Relaxed structures from a DFT study of cyclo[CH2CH2CH2CH2CH2CH] adsorbed on Ir(211)

They can include metastable forms and reference structures, such as a clean host or a free molecule. Learned potentials proposed many of the starting structures, and made any amorphous part.

A slab (C6H11Ir72), relaxed in rev-vdW-DF2 with the first 36 atoms held:
89
Lattice="10.5678 0 0 -2.1136 10.3543 0 0 0 27.5" pbc="T T F"
Ir 9.511 0.863 6
Ir 7.397 2.589 6
Ir 5.284 4.314 6
Ir 3.17 6.04 6
Ir 1.057 7.766 6
Ir -1.057 9.492 6
Ir 3.523 0 6.788
Ir 1.409 1.726 6.788
Ir -0.705 3.451 6.788
Ir 7.75 5.177 6.788
Ir 5.636 6.903 6.788
Ir 3.523 8.629 6.788
Ir 5.988 0.863 7.575
Ir 3.875 2.589 7.575
Ir 1.761 4.314 7.575
Ir -0.352 6.04 7.575
Ir 8.102 7.766 7.575
Ir 5.988 9.492 7.575
Ir 0 0 8.363
Ir 8.454 1.726 8.363
Ir 6.341 3.451 8.363
Ir 4.227 5.177 8.363
Ir 2.114 6.903 8.363
Ir 0 8.629 8.363
Ir 2.466 0.863 9.151
Ir 0.352 2.589 9.151
Ir 8.806 4.314 9.151
Ir 6.693 6.04 9.151
Ir 4.579 7.766 9.151
Ir 2.466 9.492 9.151
Ir 7.045 0 9.938
Ir 4.932 1.726 9.938
Ir 2.818 3.451 9.938
Ir 0.705 5.177 9.938
Ir -1.409 6.903 9.938
Ir 7.045 8.629 9.938
Ir 9.492 0.844 10.719
Ir 7.38 2.569 10.717
Ir 5.27 4.296 10.72
Ir 3.156 6.023 10.72
Ir 1.043 7.747 10.717
Ir -1.07 9.469 10.719
Ir 1.385 1.694 11.454
Ir 9.844 3.428 11.452
Ir 7.729 5.152 11.456
Ir 5.616 6.879 11.455
Ir 3.503 8.604 11.458
Ir 1.391 10.33 11.453
Ir 6.004 0.858 12.27
Ir 3.883 2.595 12.255
Ir 1.772 4.318 12.252
Ir -0.354 6.05 12.257
Ir 8.105 7.782 12.265
Ir 6 9.5 12.279
Ir 8.462 1.734 13.133
Ir 4.227 5.176 13.147
Ir 2.115 6.902 13.15
Ir 0.001 8.633 13.149
Ir 8.448 10.348 13.139
Ir 6.343 3.452 13.152
Ir 2.453 0.85 13.776
Ir 0.348 2.578 13.773
Ir 8.798 4.292 13.773
Ir 6.684 6.027 13.779
Ir 4.569 7.746 13.779
Ir 2.44 9.475 13.772
Ir 4.861 1.656 14.499
Ir 2.759 3.376 14.502
Ir 0.648 5.1 14.498
Ir 9.124 6.809 14.494
Ir 4.853 10.302 14.515
Ir 6.98 8.532 14.557
H 9.026 1.241 15.954
H -1.549 10.297 16.252
H 4.818 10.069 16.473
C 7.432 8.848 16.6
H 8.114 7.993 16.792
C 8.174 10.142 16.942
C 9.386 1.021 16.979
H 5.598 7.785 17.147
H 9.965 1.905 17.295
C 6.176 8.667 17.463
C 5.297 9.908 17.509
H 7.507 1.693 17.844
C 8.173 0.816 17.885
H -1.946 10.002 17.949
H 4.411 9.749 18.144
H 6.513 8.462 18.501
H 8.506 0.715 18.935

A slab (C6H11Ir72), relaxed in rev-vdW-DF2 with the first 36 atoms held:
89
Lattice="10.5678 0 0 -2.1136 10.3543 0 0 0 27.5" pbc="T T F"
Ir 9.511 0.863 6
Ir 7.397 2.589 6
Ir 5.284 4.314 6
Ir 3.17 6.04 6
Ir 1.057 7.766 6
Ir -1.057 9.492 6
Ir 3.523 0 6.788
Ir 1.409 1.726 6.788
Ir -0.705 3.451 6.788
Ir 7.75 5.177 6.788
Ir 5.636 6.903 6.788
Ir 3.523 8.629 6.788
Ir 5.988 0.863 7.575
Ir 3.875 2.589 7.575
Ir 1.761 4.314 7.575
Ir -0.352 6.04 7.575
Ir 8.102 7.766 7.575
Ir 5.988 9.492 7.575
Ir 0 0 8.363
Ir 8.454 1.726 8.363
Ir 6.341 3.451 8.363
Ir 4.227 5.177 8.363
Ir 2.114 6.903 8.363
Ir 0 8.629 8.363
Ir 2.466 0.863 9.151
Ir 0.352 2.589 9.151
Ir 8.806 4.314 9.151
Ir 6.693 6.04 9.151
Ir 4.579 7.766 9.151
Ir 2.466 9.492 9.151
Ir 7.045 0 9.938
Ir 4.932 1.726 9.938
Ir 2.818 3.451 9.938
Ir 0.705 5.177 9.938
Ir -1.409 6.903 9.938
Ir 7.045 8.629 9.938
Ir 9.495 0.844 10.719
Ir 7.381 2.569 10.717
Ir 5.273 4.295 10.716
Ir 3.153 6.025 10.717
Ir 1.036 7.748 10.718
Ir -1.073 9.471 10.719
Ir 1.39 1.7 11.454
Ir 9.841 3.428 11.455
Ir 7.733 5.153 11.454
Ir 5.614 6.875 11.458
Ir 3.501 8.607 11.457
Ir 1.385 10.332 11.458
Ir 5.983 0.877 12.259
Ir 3.883 2.606 12.256
Ir 1.772 4.316 12.262
Ir -0.328 6.029 12.293
Ir 8.117 7.766 12.263
Ir 5.994 9.499 12.254
Ir 4.228 5.173 13.131
Ir 2.122 6.916 13.129
Ir 0.002 8.635 13.148
Ir 8.453 10.351 13.15
Ir 8.448 1.726 13.155
Ir 6.342 3.456 13.152
Ir 2.453 0.863 13.779
Ir 0.317 2.551 13.765
Ir 8.783 4.299 13.774
Ir 6.679 6.032 13.78
Ir 4.571 7.763 13.777
Ir 2.456 9.48 13.78
Ir 4.87 1.656 14.502
Ir 2.723 3.392 14.545
Ir 0.651 5.129 14.533
Ir 9.085 6.833 14.508
Ir 6.986 8.558 14.503
Ir 4.868 10.288 14.502
H 3.476 6.06 16.104
C 2.148 4.344 16.325
H 1.127 5.027 16.272
H 4.924 4.077 16.561
C 3.188 5.327 16.874
H 1.008 2.594 16.97
H 3.41 1.953 17.129
C 1.74 3.305 17.383
C 4.417 4.58 17.406
H 2.725 5.899 17.704
H 5.135 5.308 17.818
C 2.97 2.571 17.936
H 1.239 3.837 18.217
C 4.026 3.546 18.463
H 2.651 1.877 18.73
H 4.916 2.991 18.801
H 3.624 4.069 19.351

A slab (C6H11Ir72), relaxed in rev-vdW-DF2 with the first 36 atoms held:
89
Lattice="10.5678 0 0 -2.1136 10.3543 0 0 0 27.5" pbc="T T F"
Ir 9.511 0.863 6
Ir 7.397 2.589 6
Ir 5.284 4.314 6
Ir 3.17 6.04 6
Ir 1.057 7.766 6
Ir -1.057 9.492 6
Ir 3.523 0 6.788
Ir 1.409 1.726 6.788
Ir -0.705 3.451 6.788
Ir 7.75 5.177 6.788
Ir 5.636 6.903 6.788
Ir 3.523 8.629 6.788
Ir 5.988 0.863 7.575
Ir 3.875 2.589 7.575
Ir 1.761 4.314 7.575
Ir -0.352 6.04 7.575
Ir 8.102 7.766 7.575
Ir 5.988 9.492 7.575
Ir 0 0 8.363
Ir 8.454 1.726 8.363
Ir 6.341 3.451 8.363
Ir 4.227 5.177 8.363
Ir 2.114 6.903 8.363
Ir 0 8.629 8.363
Ir 2.466 0.863 9.151
Ir 0.352 2.589 9.151
Ir 8.806 4.314 9.151
Ir 6.693 6.04 9.151
Ir 4.579 7.766 9.151
Ir 2.466 9.492 9.151
Ir 7.045 0 9.938
Ir 4.932 1.726 9.938
Ir 2.818 3.451 9.938
Ir 0.705 5.177 9.938
Ir -1.409 6.903 9.938
Ir 7.045 8.629 9.938
Ir 9.493 0.847 10.719
Ir 7.379 2.57 10.717
Ir 5.27 4.295 10.72
Ir 3.155 6.023 10.72
Ir 1.042 7.746 10.717
Ir -1.068 9.47 10.718
Ir 1.385 1.696 11.456
Ir 9.844 3.429 11.454
Ir 7.729 5.151 11.456
Ir 5.616 6.877 11.453
Ir 3.5 8.603 11.456
Ir 1.391 10.331 11.453
Ir 6.006 0.855 12.275
Ir 3.88 2.596 12.255
Ir 1.769 4.319 12.254
Ir -0.358 6.052 12.265
Ir 8.111 7.78 12.259
Ir 5.999 9.501 12.26
Ir 8.463 1.733 13.143
Ir 4.226 5.176 13.147
Ir 0.003 8.636 13.148
Ir 8.448 10.347 13.132
Ir 6.341 3.453 13.152
Ir 2.114 6.903 13.153
Ir 2.454 0.852 13.776
Ir 0.344 2.578 13.776
Ir 8.796 4.291 13.776
Ir 6.684 6.027 13.776
Ir 4.563 7.75 13.772
Ir 2.442 9.476 13.775
Ir 4.86 1.659 14.501
Ir 2.757 3.377 14.503
Ir 0.649 5.099 14.5
Ir 9.128 6.823 14.504
Ir 6.958 8.527 14.538
Ir 4.862 10.316 14.511
H 7.953 9.914 16.438
C 7.263 9.055 16.538
H 5.404 10.254 16.531
H 8.816 7.532 16.75
H 4.646 7.87 16.698
H 6.666 6.263 16.817
C 5.962 9.51 17.199
C 7.942 7.932 17.33
C 5.03 8.37 17.606
C 6.997 6.799 17.727
H 4.155 8.774 18.139
H 6.203 10.135 18.084
H 8.393 8.37 18.245
H 7.535 6.065 18.348
C 5.772 7.342 18.466
H 5.091 6.518 18.731
H 6.089 7.81 19.416

A slab (C6H11Ir72), relaxed in rev-vdW-DF2 with the first 36 atoms held:
89
Lattice="10.5678 0 0 -2.1136 10.3543 0 0 0 27.5" pbc="T T F"
Ir 9.511 0.863 6
Ir 7.397 2.589 6
Ir 5.284 4.314 6
Ir 3.17 6.04 6
Ir 1.057 7.766 6
Ir -1.057 9.492 6
Ir 3.523 0 6.788
Ir 1.409 1.726 6.788
Ir -0.705 3.451 6.788
Ir 7.75 5.177 6.788
Ir 5.636 6.903 6.788
Ir 3.523 8.629 6.788
Ir 5.988 0.863 7.575
Ir 3.875 2.589 7.575
Ir 1.761 4.314 7.575
Ir -0.352 6.04 7.575
Ir 8.102 7.766 7.575
Ir 5.988 9.492 7.575
Ir 0 0 8.363
Ir 8.454 1.726 8.363
Ir 6.341 3.451 8.363
Ir 4.227 5.177 8.363
Ir 2.114 6.903 8.363
Ir 0 8.629 8.363
Ir 2.466 0.863 9.151
Ir 0.352 2.589 9.151
Ir 8.806 4.314 9.151
Ir 6.693 6.04 9.151
Ir 4.579 7.766 9.151
Ir 2.466 9.492 9.151
Ir 7.045 0 9.938
Ir 4.932 1.726 9.938
Ir 2.818 3.451 9.938
Ir 0.705 5.177 9.938
Ir -1.409 6.903 9.938
Ir 7.045 8.629 9.938
Ir 9.495 0.844 10.719
Ir 7.38 2.57 10.718
Ir 5.272 4.295 10.716
Ir 3.154 6.025 10.718
Ir 1.036 7.748 10.718
Ir -1.073 9.471 10.719
Ir 1.389 1.701 11.455
Ir 9.841 3.428 11.455
Ir 7.732 5.153 11.454
Ir 5.614 6.875 11.459
Ir 3.501 8.608 11.457
Ir 1.385 10.332 11.458
Ir 5.984 0.876 12.259
Ir 3.883 2.605 12.254
Ir 1.772 4.315 12.261
Ir -0.328 6.029 12.292
Ir 8.118 7.766 12.263
Ir 5.994 9.499 12.254
Ir 4.226 5.172 13.133
Ir 2.123 6.916 13.13
Ir 0.002 8.636 13.148
Ir 8.448 1.726 13.155
Ir 6.341 3.455 13.152
Ir 8.453 10.351 13.15
Ir 2.453 0.863 13.78
Ir 0.318 2.551 13.765
Ir 8.782 4.299 13.773
Ir 6.679 6.032 13.779
Ir 4.57 7.764 13.778
Ir 2.457 9.482 13.78
Ir 4.865 1.659 14.502
Ir 0.65 5.133 14.53
Ir 9.085 6.833 14.507
Ir 6.986 8.558 14.502
Ir 4.868 10.29 14.501
Ir 2.725 3.389 14.557
H 3.451 6.024 16.163
C 2.096 4.326 16.316
H 1.107 5.072 16.261
H 0.797 2.679 16.911
C 3.145 5.274 16.908
H 4.042 4.672 17.145
C 1.588 3.307 17.348
H 2.431 2.64 17.6
H 1.794 6.633 17.911
C 2.627 5.958 18.183
H 0.179 4.591 18.373
C 1.084 4.007 18.622
H 3.424 6.594 18.602
C 2.148 4.934 19.213
H 0.777 3.245 19.356
H 3.009 4.33 19.552
H 1.752 5.446 20.104

A slab (C6H11Ir72), relaxed in rev-vdW-DF2 with the first 36 atoms held:
89
Lattice="10.5678 0 0 -2.1136 10.3543 0 0 0 27.5" pbc="T T F"
Ir 9.511 0.863 6
Ir 7.397 2.589 6
Ir 5.284 4.314 6
Ir 3.17 6.04 6
Ir 1.057 7.766 6
Ir -1.057 9.492 6
Ir 3.523 0 6.788
Ir 1.409 1.726 6.788
Ir -0.705 3.451 6.788
Ir 7.75 5.177 6.788
Ir 5.636 6.903 6.788
Ir 3.523 8.629 6.788
Ir 5.988 0.863 7.575
Ir 3.875 2.589 7.575
Ir 1.761 4.314 7.575
Ir -0.352 6.04 7.575
Ir 8.102 7.766 7.575
Ir 5.988 9.492 7.575
Ir 0 0 8.363
Ir 8.454 1.726 8.363
Ir 6.341 3.451 8.363
Ir 4.227 5.177 8.363
Ir 2.114 6.903 8.363
Ir 0 8.629 8.363
Ir 2.466 0.863 9.151
Ir 0.352 2.589 9.151
Ir 8.806 4.314 9.151
Ir 6.693 6.04 9.151
Ir 4.579 7.766 9.151
Ir 2.466 9.492 9.151
Ir 7.045 0 9.938
Ir 4.932 1.726 9.938
Ir 2.818 3.451 9.938
Ir 0.705 5.177 9.938
Ir -1.409 6.903 9.938
Ir 7.045 8.629 9.938
Ir 9.492 0.846 10.72
Ir 7.381 2.571 10.716
Ir 5.27 4.297 10.72
Ir 3.156 6.022 10.72
Ir 1.042 7.745 10.716
Ir -1.072 9.47 10.719
Ir 1.383 1.695 11.456
Ir 9.843 3.428 11.454
Ir 7.729 5.152 11.457
Ir 5.616 6.879 11.456
Ir 3.501 8.604 11.456
Ir 1.389 10.33 11.454
Ir 5.995 0.866 12.254
Ir 3.876 2.599 12.252
Ir 1.768 4.321 12.255
Ir -0.359 6.052 12.265
Ir 8.109 7.776 12.27
Ir 6.004 9.498 12.265
Ir 8.454 1.73 13.149
Ir 4.228 5.177 13.147
Ir 0.005 8.637 13.135
Ir 8.446 10.346 13.145
Ir 6.339 3.453 13.152
Ir 2.114 6.903 13.15
Ir 2.455 0.852 13.776
Ir 0.341 2.572 13.776
Ir 8.793 4.289 13.772
Ir 6.681 6.033 13.781
Ir 4.567 7.755 13.78
Ir 2.445 9.477 13.775
Ir 4.868 1.655 14.498
Ir 2.755 3.376 14.502
Ir 0.65 5.09 14.496
Ir 9.135 6.823 14.512
Ir 4.845 10.301 14.491
Ir 6.968 8.546 14.555
H -1.015 7.369 16.325
H -1.229 9.862 16.255
C 7.284 9.183 16.546
H 6.843 10.2 16.525
H 7.114 6.335 16.836
C -1.825 9.3 16.991
H 5.441 8.169 17.141
C -1.177 7.96 17.304
C 6.474 8.294 17.502
H -0.14 8.088 17.653
C 7.125 6.935 17.766
H -1.81 9.902 17.925
C 8.569 7.089 18.245
H 9.046 6.105 18.372
H 6.535 6.374 18.508
H 6.4 8.844 18.464
H 8.573 7.574 19.24
